Relaxed structures from a DFT study of interstitial Ti in Si (Fd-3m)

They can include metastable forms and reference structures, such as a clean host or a free molecule. Learned potentials proposed many of the starting structures, and made any amorphous part.

A periodic cell (Si256Ti, charge +2, net moment 2 μB), relaxed in DD-r2SCAN (8.5% exact exchange):
257
Lattice="-10.8755 10.8755 10.8755 10.8755 -10.8755 10.8755 10.8755 10.8755 -10.8755" pbc="T T T"
Si 8.23 10.872 -8.16
Si 6.874 9.438 -6.765
Si 10.88 5.432 -5.433
Si 8.204 8.108 -5.374
Si 5.418 10.894 -5.406
Si 6.781 6.777 -4.058
Si 12.236 6.799 -4.08
Si 9.535 9.531 -4.058
Si 6.81 12.247 -4.072
Si 4.094 14.981 -4.051
Si 5.438 2.716 -2.717
Si 2.72 5.436 -2.717
Si 8.16 5.428 -2.709
Si 13.595 5.439 -2.721
Si 5.438 8.157 -2.708
Si 10.884 8.152 -2.709
Si 2.719 10.877 -2.708
Si 8.156 10.874 -2.708
Si 5.436 13.593 -2.708
Si 2.712 16.328 -2.704
Si 4.079 1.358 -1.359
Si 9.511 1.364 -1.36
Si 1.361 4.077 -1.357
Si 6.793 4.075 -1.356
Si 12.227 4.085 -1.367
Si 4.073 6.796 -1.355
Si 9.514 6.798 -1.357
Si 1.356 9.512 -1.356
Si 6.796 9.516 -1.351
Si 4.078 12.234 -1.351
Si 1.361 14.952 -1.356
Si 5.437 -0.001 -0.001
Si 10.864 -0.002 0
Si 2.722 2.72 -0.001
Si 8.153 2.718 0.002
Si 13.587 2.726 -0.009
Si 0.009 5.447 -0.004
Si 5.437 5.438 0.001
Si 10.874 5.438 0.001
Si 2.719 8.159 0.003
Si 8.157 8.155 0.004
Si -0.001 10.876 0.002
Si 5.437 10.875 0.006
Si 2.718 13.594 0.005
Si 8.154 13.593 0.003
Si 0.002 16.311 0.003
Si 12.228 1.371 1.346
Si 17.749 1.392 1.282
Si 14.941 4.085 1.346
Si -1.337 20.37 1.337
Si 4.08 -1.358 1.361
Si 9.507 -1.359 1.36
Si 1.367 1.359 1.36
Si 6.794 1.359 1.359
Si -1.341 4.098 1.375
Si 4.078 4.079 1.36
Si 9.512 4.08 1.356
Si 1.362 6.801 1.363
Si 6.796 6.797 1.36
Si 12.232 6.801 1.356
Si -1.36 9.516 1.36
Si 4.078 9.515 1.362
Si 9.516 9.517 1.36
Si 1.36 12.232 1.361
Si 6.797 12.234 1.362
Si -1.355 14.947 1.357
Si 4.08 14.953 1.361
Si 1.366 17.668 1.357
Si 5.437 -2.72 2.718
Si 10.864 -2.719 2.718
Si 2.724 0.002 2.721
Si 8.15 -0.001 2.719
Si 13.562 0.019 2.738
Ti 16.299 0.013 2.732
Si 0.014 2.722 2.718
Si 5.437 2.719 2.718
Si 10.864 2.718 2.72
Si 16.293 2.752 2.738
Si 2.721 5.439 2.718
Si 8.154 5.438 2.72
Si 13.595 5.448 2.72
Si -0.001 8.157 2.719
Si 5.438 8.156 2.719
Si 10.875 8.158 2.72
Si -2.719 10.875 2.718
Si 2.718 10.874 2.719
Si 8.156 10.875 2.719
Si 0.001 13.591 2.72
Si 5.438 13.594 2.719
Si -2.715 16.3 2.721
Si 2.722 16.311 2.72
Si 0.013 19.028 2.721
Si 4.079 -4.078 4.077
Si 9.511 -4.08 4.083
Si 1.367 -1.359 4.078
Si 6.794 -1.36 4.078
Si 12.228 -1.373 4.09
Si -1.339 1.377 4.096
Si 4.08 1.361 4.08
Si 9.507 1.358 4.078
Si -4.066 4.085 4.09
Si 1.366 4.083 4.082
Si 6.795 4.077 4.076
Si 12.207 4.105 4.062
Si -1.359 6.801 4.083
Si 4.079 6.797 4.077
Si 9.508 6.804 4.074
Si -4.079 9.519 4.078
Si 1.358 9.516 4.078
Si 6.795 9.518 4.076
Si -1.36 12.234 4.077
Si 4.076 12.237 4.076
Si 9.515 12.233 4.077
Si -4.079 14.945 4.078
Si 1.359 14.953 4.075
Si -1.348 17.661 4.067
Si 14.853 1.46 4.178
Si 5.438 -5.436 5.435
Si 2.722 -2.72 5.439
Si 8.153 -2.717 5.437
Si 13.587 -2.728 5.445
Si 0.014 -0.001 5.441
Si 5.437 -0.001 5.438
Si 10.864 0.001 5.437
Si -2.71 2.726 5.445
Si 2.721 2.72 5.439
Si 8.151 2.719 5.438
Si 0.001 5.439 5.436
Si 5.436 5.436 5.434
Si 10.86 5.453 5.444
Si -2.722 8.16 5.437
Si 2.717 8.156 5.434
Si 8.151 8.161 5.436
Si -5.438 10.876 5.438
Si -0.002 10.874 5.435
Si 5.435 10.877 5.432
Si -2.719 13.59 5.439
Si 2.717 13.595 5.435
Si -5.437 16.299 5.441
Si 13.507 2.805 5.524
Si 6.793 -4.075 6.794
Si 12.227 -4.086 6.804
Si 4.078 -1.359 6.798
Si 9.512 -1.363 6.8
Si 14.941 -1.373 6.804
Si 12.207 1.343 6.824
Si 1.366 1.363 6.802
Si 6.795 1.357 6.796
Si -1.352 4.085 6.804
Si 4.081 4.078 6.797
Si 9.512 4.076 6.795
Si -4.076 6.801 6.8
Si 1.36 6.799 6.795
Si 6.799 6.792 6.79
Si 12.236 6.801 6.795
Si -6.796 9.517 6.796
Si -1.364 9.52 6.794
Si 4.078 9.516 6.789
Si 9.52 9.514 6.79
Si -4.079 12.234 6.798
Si 1.354 12.238 6.79
Si 6.796 12.234 6.789
Si -6.801 14.947 6.802
Si -1.362 14.952 6.796
Si 4.074 14.958 6.79
Si 8.16 -5.428 8.147
Si -0.01 8.152 8.147
Si 5.435 8.152 8.143
Si 2.715 10.874 8.142
Si 8.16 10.877 8.143
Si 5.438 13.598 8.142
Si 10.88 -8.152 8.152
Si 5.437 -2.718 8.157
Si 10.874 -2.718 8.158
Si 2.721 -0.001 8.158
Si 8.154 0.001 8.157
Si 0.001 2.717 8.158
Si 5.436 2.715 8.155
Si 10.86 2.725 8.172
Si -2.721 5.438 8.158
Si 2.713 5.432 8.152
Si 8.153 5.435 8.154
Si -5.439 8.158 8.157
Si 10.877 8.159 8.154
Si -8.154 10.876 8.155
Si -2.72 10.875 8.157
Si -0.002 13.593 8.155
Si 6.781 -6.777 9.497
Si 4.073 -4.074 9.515
Si 9.514 -4.076 9.517
Si 1.362 -1.356 9.52
Si 6.796 -1.359 9.516
Si -1.359 1.364 9.52
Si 4.079 1.358 9.516
Si 9.508 1.355 9.524
Si -4.076 4.08 9.52
Si 1.36 4.076 9.518
Si 6.799 4.071 9.511
Si -6.794 6.804 9.524
Si -1.363 6.798 9.518
Si 4.089 6.785 9.504
Si 9.525 6.787 9.506
Si -9.51 9.514 9.511
Si -4.079 9.517 9.516
Si 1.338 9.531 9.497
Si 6.818 9.494 9.493
Si 4.06 12.253 9.495
Si 8.204 -8.094 10.828
Si 2.654 8.108 10.828
Si 5.44 10.872 10.801
Si 5.438 -5.427 10.876
Si 2.719 -2.716 10.878
Si 8.157 -2.715 10.874
Si -0.002 -0.001 10.876
Si 5.438 0 10.875
Si 2.717 2.714 10.875
Si 8.151 2.717 10.88
Si -5.439 5.438 10.877
Si -0.01 5.428 10.871
Si 5.435 5.424 10.871
Si 8.167 8.145 10.864
Si -8.156 8.161 10.88
Si -2.724 8.155 10.874
Si -10.863 10.877 10.871
Si 6.796 -4.07 12.235
Si 4.078 -1.357 12.235
Si 1.358 1.358 12.235
Si 6.795 1.356 12.237
Si -1.364 4.075 12.239
Si 4.078 4.07 12.235
Si -4.079 6.797 12.236
Si 6.818 6.774 12.213
Si 4.046 9.438 12.157
Si 1.338 6.777 12.25
Si 8.156 -5.427 13.593
Si 5.437 -2.713 13.594
Si 2.718 0 13.594
Si -0.002 2.716 13.593
Si 5.435 2.713 13.596
Si -2.72 5.438 13.594
Si 2.715 5.423 13.593
Si 5.44 8.082 13.591
Si 4.078 -4.07 14.953
Si 1.36 -1.359 14.952
Si 4.076 1.357 14.956
Si -4.079 4.079 14.953
Si 1.354 4.071 14.957
Si 4.06 6.776 14.972
Si 5.436 -5.427 16.312
Si 2.718 -2.714 16.313
Si 0.001 0.001 16.31
Si -2.719 2.72 16.309
Si 2.717 2.716 16.314
Si -0.002 5.436 16.312
Si 1.359 1.356 17.672
Si -1.362 4.077 17.671
Si -1.348 1.348 20.38

A periodic cell (Si256Ti, charge +1, net moment 3 μB), relaxed in DD-r2SCAN (8.5% exact exchange):
257
Lattice="-10.8755 10.8755 10.8755 10.8755 -10.8755 10.8755 10.8755 10.8755 -10.8755" pbc="T T T"
Si 9.515 9.516 -9.516
Si 10.875 8.158 -8.157
Si 8.156 10.875 -8.158
Si 9.516 6.799 -6.798
Si 6.797 9.516 -6.799
Si 9.515 12.233 -6.797
Si 10.872 5.442 -5.435
Si 8.159 8.16 -5.441
Si 9.516 4.08 -4.077
Si 14.956 4.086 -4.07
Si 6.804 6.795 -4.086
Si 12.234 6.799 -4.077
Si 9.517 9.516 -4.079
Si 6.798 12.234 -4.079
Si 5.436 2.717 -2.717
Si 10.872 2.722 -2.714
Si 16.311 2.718 -2.717
Si 8.158 5.439 -2.717
Si 13.591 5.441 -2.715
Si 5.453 8.168 -2.735
Si 10.875 8.158 -2.718
Si 2.73 10.888 -2.728
Si 8.16 10.878 -2.722
Si 5.442 13.6 -2.724
Si 2.72 16.318 -2.722
Si 4.077 1.358 -1.359
Si 9.516 1.358 -1.357
Si 14.953 1.359 -1.357
Si 6.804 4.07 -1.362
Si 12.234 4.08 -1.357
Si 17.67 4.077 -1.358
Si 4.127 6.747 -1.409
Si 9.517 6.797 -1.359
Si 6.805 9.518 -1.361
Si 4.084 12.241 -1.365
Si 1.36 14.962 -1.361
Si 2.783 8.091 -0.065
Si -0.001 -0.001 0.001
Si 5.436 0 0.002
Si 10.875 0 0.002
Si 16.312 -0.001 0.001
Si 2.717 2.715 0.001
Si 8.159 2.715 0.003
Si 13.592 2.718 0.001
Si 19.028 2.714 -0.002
Si 5.453 5.422 0.012
Si 10.875 5.438 0.002
Si 16.308 5.435 -0.002
Si 8.16 8.157 0.001
Si 5.446 10.888 -0.012
Si 2.73 13.604 -0.012
Si 0 16.317 0.001
Si 4.077 -1.359 1.36
Si 9.516 -1.359 1.36
Si 14.953 -1.359 1.36
Si 1.358 1.356 1.36
Si 6.797 1.357 1.36
Si 12.234 1.359 1.36
Si 17.671 1.357 1.36
Si 4.079 4.07 1.361
Si 9.517 4.077 1.36
Si 14.951 4.077 1.36
Si 1.359 6.75 1.36
Si 6.805 6.796 1.361
Si 12.234 6.798 1.36
Ti 1.359 9.516 1.36
Si 4.125 9.516 1.36
Si 9.518 9.516 1.36
Si 6.805 12.236 1.358
Si 1.359 12.282 1.36
Si -1.362 14.963 1.361
Si 4.079 14.962 1.358
Si 1.358 17.676 1.36
Si 5.436 -2.719 2.718
Si 10.875 -2.719 2.718
Si 16.312 -2.718 2.719
Si 2.718 -0.001 2.719
Si 8.156 -0.001 2.719
Si 13.593 0 2.718
Si 0 2.715 2.718
Si 5.44 2.714 2.721
Si 10.876 2.718 2.719
Si 16.309 2.715 2.716
Si 2.73 5.428 2.731
Si 8.16 5.435 2.721
Si 13.593 5.438 2.718
Si 5.446 8.145 2.731
Si 10.876 8.157 2.719
Si -2.729 10.888 2.731
Si 8.16 10.875 2.719
Si -0.013 13.604 2.731
Si 5.453 13.611 2.707
Si -2.723 16.318 2.721
Si 2.717 16.317 2.719
Si -0.067 8.091 2.785
Si 2.783 10.941 2.785
Si 4.077 -4.076 4.078
Si 9.516 -4.077 4.077
Si 14.953 -4.078 4.077
Si 1.358 -1.359 4.078
Si 6.795 -1.359 4.076
Si 12.234 -1.359 4.075
Si 4.076 1.358 4.077
Si 9.515 1.359 4.077
Si 14.951 1.358 4.077
Si 1.36 4.07 4.08
Si 6.798 4.077 4.078
Si 12.234 4.08 4.076
Si 17.664 4.07 4.081
Si -1.41 6.747 4.128
Si 4.083 6.791 4.085
Si 9.517 6.799 4.077
Si 14.951 6.797 4.078
Si 1.358 9.516 4.126
Si 6.805 9.515 4.08
Si -1.366 12.241 4.085
Si 4.127 12.285 4.129
Si 1.357 14.962 4.08
Si 5.436 -5.436 5.437
Si 16.311 -5.437 5.436
Si 2.717 -2.719 5.437
Si 8.153 -2.721 5.433
Si 13.593 -2.718 5.434
Si 0 0 5.437
Si 5.433 -0.003 5.434
Si 10.875 -0.001 5.434
Si 16.315 0.002 5.434
Si -2.719 2.717 5.437
Si 2.72 2.714 5.441
Si 8.157 2.718 5.436
Si 13.596 2.722 5.434
Si 5.442 5.433 5.443
Si 10.877 5.441 5.434
Si 2.73 8.145 5.448
Si 8.16 8.154 5.441
Si -0.013 10.888 5.448
Si -2.725 13.6 5.443
Si 0.011 5.422 5.454
Si -2.736 8.168 5.454
Si 5.453 10.864 5.454
Si 2.706 13.611 5.454
Si 6.795 -4.077 6.796
Si 12.233 -4.08 6.789
Si 4.075 -1.359 6.796
Si 9.514 -1.361 6.789
Si 14.954 -1.358 6.789
Si 1.359 1.357 6.799
Si 6.788 1.362 6.79
Si 12.235 1.361 6.789
Si -1.363 4.07 6.805
Si 4.077 4.077 6.799
Si 9.512 4.086 6.79
Si 14.952 4.08 6.796
Si -4.087 6.795 6.805
Si 1.36 6.796 6.806
Si 6.798 6.798 6.799
Si 12.234 6.799 6.796
Si -6.8 9.516 6.799
Si -1.362 9.518 6.806
Si 4.079 9.515 6.806
Si 9.517 9.516 6.799
Si -4.081 12.234 6.799
Si 1.357 12.236 6.806
Si 6.804 12.238 6.805
Si 13.582 -5.454 8.141
Si 10.863 -2.731 8.147
Si 8.139 -0.012 8.141
Si 10.886 2.735 8.141
Si 8.151 -5.443 8.152
Si 5.432 -2.721 8.154
Si 2.718 -0.001 8.157
Si 0.002 2.715 8.161
Si 5.435 2.718 8.158
Si -2.719 5.439 8.159
Si 2.72 5.435 8.161
Si 8.157 5.44 8.158
Si -5.442 8.159 8.16
Si 0 8.157 8.161
Si 5.44 8.155 8.161
Si 10.876 8.157 8.157
Si -8.159 10.875 8.157
Si -2.723 10.878 8.161
Si 2.717 10.875 8.161
Si 8.159 10.873 8.161
Si 9.516 -9.518 9.518
Si 12.232 -6.806 9.515
Si 4.075 -4.077 9.518
Si 9.509 -4.084 9.51
Si 1.358 -1.359 9.517
Si 6.788 -1.361 9.515
Si 12.234 -1.359 9.469
Si -1.358 1.358 9.518
Si 4.075 1.359 9.516
Si 9.465 1.409 9.467
Si -4.078 4.08 9.517
Si 1.359 4.077 9.518
Si 6.788 4.086 9.514
Si -6.8 6.799 9.518
Si -1.36 6.797 9.518
Si 4.076 6.799 9.518
Si 9.515 6.799 9.517
Si -9.517 9.516 9.517
Si -4.08 9.516 9.518
Si 1.358 9.516 9.52
Si 6.797 9.516 9.519
Si 10.809 0.065 10.81
Si 10.862 -5.447 10.864
Si 2.716 -2.719 10.876
Si 8.146 -2.731 10.864
Si 0.001 0 10.876
Si 5.433 -0.001 10.876
Si -2.715 2.722 10.874
Si 2.718 2.718 10.877
Si 8.139 2.735 10.888
Si -5.436 5.442 10.874
Si 0 5.438 10.876
Si 5.433 5.441 10.879
Si -8.158 8.158 10.876
Si -2.719 8.158 10.876
Si 2.718 8.157 10.877
Si 8.156 8.157 10.877
Si 9.514 -6.806 12.234
Si 6.788 -4.08 12.234
Si 4.074 -1.359 12.235
Si 9.468 -1.359 12.235
Si 1.358 1.359 12.235
Si 6.788 1.361 12.237
Si -1.358 4.08 12.235
Si 4.075 4.08 12.235
Si -4.078 6.799 12.235
Si 1.358 6.798 12.235
Si 6.795 6.799 12.235
Si 8.139 -5.454 13.583
Si 5.433 -2.718 13.594
Si 2.716 0 13.594
Si -0.001 2.718 13.593
Si 5.432 2.722 13.597
Si -2.716 5.441 13.592
Si 2.717 5.438 13.594
Si 1.359 -1.359 14.954
Si 6.788 -1.358 14.955
Si -1.358 1.359 14.954
Si 4.075 1.358 14.953
Si -4.071 4.086 14.957
Si 1.358 4.077 14.952
Si 6.795 4.08 14.953
Si 5.435 -5.437 16.312
Si 2.718 -2.718 16.313
Si -0.001 -0.001 16.313
Si 5.432 0.002 16.317
Si -2.718 2.718 16.312
Si 2.715 2.715 16.31
Si -0.003 5.435 16.309
Si 1.358 1.357 17.672
Si -1.36 4.077 17.672
Si 4.08 4.07 17.665
Si -0.003 2.714 19.029

A periodic cell (Si256Ti, net moment 2 μB), relaxed in DD-r2SCAN (8.5% exact exchange):
257
Lattice="-10.8755 10.8755 10.8755 10.8755 -10.8755 10.8755 10.8755 10.8755 -10.8755" pbc="T T T"
Si 9.516 9.516 -9.515
Si 10.876 8.156 -8.158
Si 8.156 10.875 -8.157
Si 9.517 6.798 -6.799
Si 14.951 6.796 -6.798
Si 6.797 9.517 -6.798
Si 12.233 9.516 -6.798
Si 10.873 5.438 -5.437
Si 16.311 5.438 -5.439
Si 8.16 8.158 -5.442
Si 13.591 8.155 -5.439
Si 5.439 10.878 -5.439
Si 9.514 4.08 -4.076
Si 14.952 4.083 -4.073
Si 6.803 6.797 -4.085
Si 12.232 6.797 -4.078
Si 9.516 9.517 -4.079
Si 6.798 12.236 -4.079
Si 4.079 14.955 -4.079
Si 5.435 2.718 -2.716
Si 10.873 2.724 -2.713
Si 16.31 2.717 -2.718
Si 8.156 5.439 -2.717
Si 13.59 5.44 -2.716
Si 5.452 8.169 -2.734
Si 10.874 8.157 -2.718
Si 2.725 10.882 -2.718
Si 8.158 10.878 -2.721
Si 5.44 13.597 -2.721
Si 2.72 16.315 -2.72
Si 4.075 1.36 -1.357
Si 9.516 1.36 -1.356
Si 6.801 4.074 -1.359
Si 12.232 4.081 -1.355
Si 17.67 4.077 -1.359
Si 4.12 6.757 -1.401
Si 9.514 6.798 -1.357
Si 14.95 6.798 -1.359
Si 6.801 9.521 -1.358
Si 12.233 9.515 -1.358
Si 4.081 12.239 -1.363
Si 1.363 14.959 -1.358
Si 1.357 20.391 -1.358
Si -0.001 -0.001 0.001
Si 5.435 0 0.003
Si 10.874 -0.001 0.001
Si 2.716 2.72 0.002
Si 8.158 2.716 0.004
Si 13.591 2.717 0
Si 19.027 2.713 -0.002
Si 5.448 5.426 0.013
Si 10.873 5.439 0.003
Si 16.306 5.434 -0.002
Si 2.768 8.073 -0.05
Si 8.155 8.158 0.002
Si 5.436 10.882 -0.007
Si 2.725 13.594 -0.006
Si 0 16.313 0.002
Si 1.372 6.729 1.346
Si 4.076 -1.36 1.361
Si 9.516 -1.36 1.36
Si 14.952 -1.36 1.36
Si 1.358 1.358 1.36
Si 6.799 1.356 1.362
Si 12.233 1.358 1.36
Si 17.669 1.356 1.359
Si 4.079 4.072 1.366
Si 9.515 4.078 1.362
Si 14.95 4.076 1.359
Si 6.798 6.8 1.365
Si 12.233 6.798 1.361
Ti 1.35 9.508 1.369
Si 4.091 9.524 1.352
Si 9.516 9.517 1.359
Si 1.367 12.249 1.352
Si 6.801 12.234 1.355
Si -1.358 14.955 1.365
Si 4.076 14.959 1.355
Si 1.36 17.673 1.359
Si 5.436 -2.72 2.719
Si 10.876 -2.717 2.72
Si 16.312 -2.718 2.72
Si 2.717 -0.001 2.719
Si 8.157 -0.003 2.721
Si 13.594 0.001 2.719
Si 0 2.719 2.718
Si 5.442 2.713 2.721
Si 10.875 2.718 2.72
Si 16.312 2.718 2.716
Si 2.73 5.428 2.732
Si 8.156 5.437 2.721
Si 13.593 5.438 2.718
Si 5.429 8.154 2.722
Si 10.874 8.158 2.718
Si -2.731 10.888 2.732
Si 8.155 10.874 2.718
Si -0.004 13.587 2.722
Si 5.452 13.61 2.707
Si -2.72 16.314 2.721
Si 2.716 16.313 2.718
Si -0.048 8.111 2.766
Si 2.768 10.926 2.803
Si 9.517 -4.076 4.078
Si 14.951 -4.077 4.08
Si 6.796 -1.362 4.079
Si 12.235 -1.358 4.078
Si -1.359 1.36 4.077
Si 4.078 1.357 4.078
Si 9.516 1.358 4.08
Si 14.954 1.361 4.077
Si 1.364 4.071 4.082
Si 6.798 4.076 4.08
Si 12.235 4.079 4.078
Si 17.67 4.076 4.079
Si -1.39 6.767 4.109
Si 4.081 6.791 4.085
Si 9.516 6.799 4.077
Si 1.372 9.53 4.147
Si 6.798 9.511 4.076
Si 12.233 9.515 4.078
Si -1.367 12.239 4.085
Si 9.514 12.233 4.078
Si 4.12 12.277 4.118
Si -4.081 14.955 4.08
Si 1.353 14.955 4.076
Si 10.873 -5.438 5.438
Si 16.311 -5.436 5.438
Si 8.155 -2.721 5.438
Si 13.592 -2.718 5.439
Si 0 0 5.438
Si 5.434 -0.003 5.436
Si 10.876 -0.002 5.439
Si -2.718 2.719 5.436
Si 2.72 2.713 5.442
Si 8.157 2.717 5.438
Si 13.595 2.721 5.436
Si 0.013 5.429 5.447
Si 5.44 5.435 5.441
Si 10.876 5.442 5.434
Si 2.73 8.144 5.449
Si -2.728 8.17 5.447
Si 8.156 8.155 5.439
Si -0.014 10.888 5.449
Si 5.448 10.863 5.45
Si 10.873 10.873 5.437
Si -2.723 13.598 5.441
Si 2.706 13.606 5.45
Si 8.156 13.593 5.437
Si 6.794 -4.079 6.796
Si 12.229 -4.075 6.796
Si 4.073 -1.361 6.795
Si 9.518 -1.364 6.796
Si 14.952 -1.355 6.793
Si 1.36 1.356 6.8
Si 6.791 1.359 6.793
Si 12.239 1.358 6.793
Si -1.36 4.076 6.8
Si 4.078 4.077 6.799
Si 9.515 4.085 6.791
Si -4.081 6.797 6.8
Si 1.364 6.794 6.805
Si 6.798 6.796 6.8
Si 12.235 6.798 6.797
Si -6.801 9.517 6.8
Si -1.364 9.522 6.805
Si 4.079 9.51 6.804
Si 9.515 9.514 6.798
Si -4.081 12.235 6.799
Si 1.353 12.237 6.804
Si 6.801 12.235 6.802
Si 13.581 -5.449 8.146
Si 8.144 -0.012 8.146
Si 10.887 2.734 8.142
Si 8.152 -5.441 8.154
Si 5.431 -2.721 8.152
Si 10.871 -2.722 8.164
Si 2.718 -0.002 8.159
Si 0.002 2.718 8.158
Si 5.436 2.717 8.159
Si -2.718 5.44 8.157
Si 2.72 5.434 8.163
Si 8.157 5.438 8.159
Si -5.439 8.16 8.158
Si 0 8.158 8.157
Si 5.442 8.155 8.163
Si 10.875 8.156 8.158
Si -8.16 10.876 8.159
Si -2.724 10.878 8.163
Si 2.716 10.874 8.156
Si 8.158 10.872 8.16
Si 12.228 -6.804 9.515
Si 9.509 -4.085 9.513
Si 6.789 -1.365 9.514
Si 12.242 -1.352 9.502
Si -1.359 1.361 9.515
Si 4.078 1.357 9.519
Si 9.475 1.402 9.474
Si -4.078 4.08 9.515
Si 1.36 4.076 9.52
Si 6.791 4.083 9.517
Si -6.797 6.799 9.515
Si -1.359 6.799 9.516
Si 4.078 6.798 9.519
Si 9.516 6.796 9.518
Si -4.082 9.517 9.52
Si 1.358 9.516 9.518
Si 6.799 9.514 9.52
Si 4.075 12.233 9.516
Si 9.516 12.232 9.516
Si 10.791 0.05 10.826
Si 10.862 -5.448 10.864
Si 2.717 -2.719 10.877
Si 8.145 -2.731 10.864
Si -0.001 0.001 10.875
Si 5.438 -0.002 10.878
Si -2.718 2.721 10.874
Si 2.718 2.717 10.878
Si 8.144 2.73 10.888
Si -5.437 5.44 10.874
Si 0 5.438 10.876
Si 5.434 5.44 10.879
Si -8.157 8.157 10.875
Si -2.719 8.158 10.876
Si 2.717 8.157 10.877
Si 8.157 8.156 10.879
Si 5.435 10.873 10.876
Si 9.512 -6.804 12.23
Si 6.789 -4.081 12.23
Si 4.076 -1.359 12.235
Si 9.446 -1.346 12.222
Si 1.358 1.358 12.236
Si 6.79 1.361 12.241
Si -1.36 4.079 12.235
Si 4.073 4.081 12.237
Si -4.078 6.798 12.235
Si 1.358 6.798 12.236
Si 6.796 6.797 12.238
Si 8.147 -5.446 13.581
Si 5.436 -2.718 13.594
Si 2.717 -0.001 13.595
Si -0.002 2.718 13.594
Si 5.431 2.724 13.597
Si -2.715 5.442 13.593
Si 2.715 5.44 13.596
Si 4.077 -4.077 14.953
Si 6.789 -1.354 14.958
Si 4.075 1.36 14.954
Si -4.072 4.085 14.955
Si 1.356 4.078 14.954
Si 5.437 -5.436 16.312
Si 2.718 -2.718 16.313
Si 5.431 0.002 16.318
Si 2.715 2.716 16.311
Si 1.357 1.356 17.671
Si -1.361 4.076 17.672
Si 4.077 4.074 17.669
Si -0.003 2.713 19.028
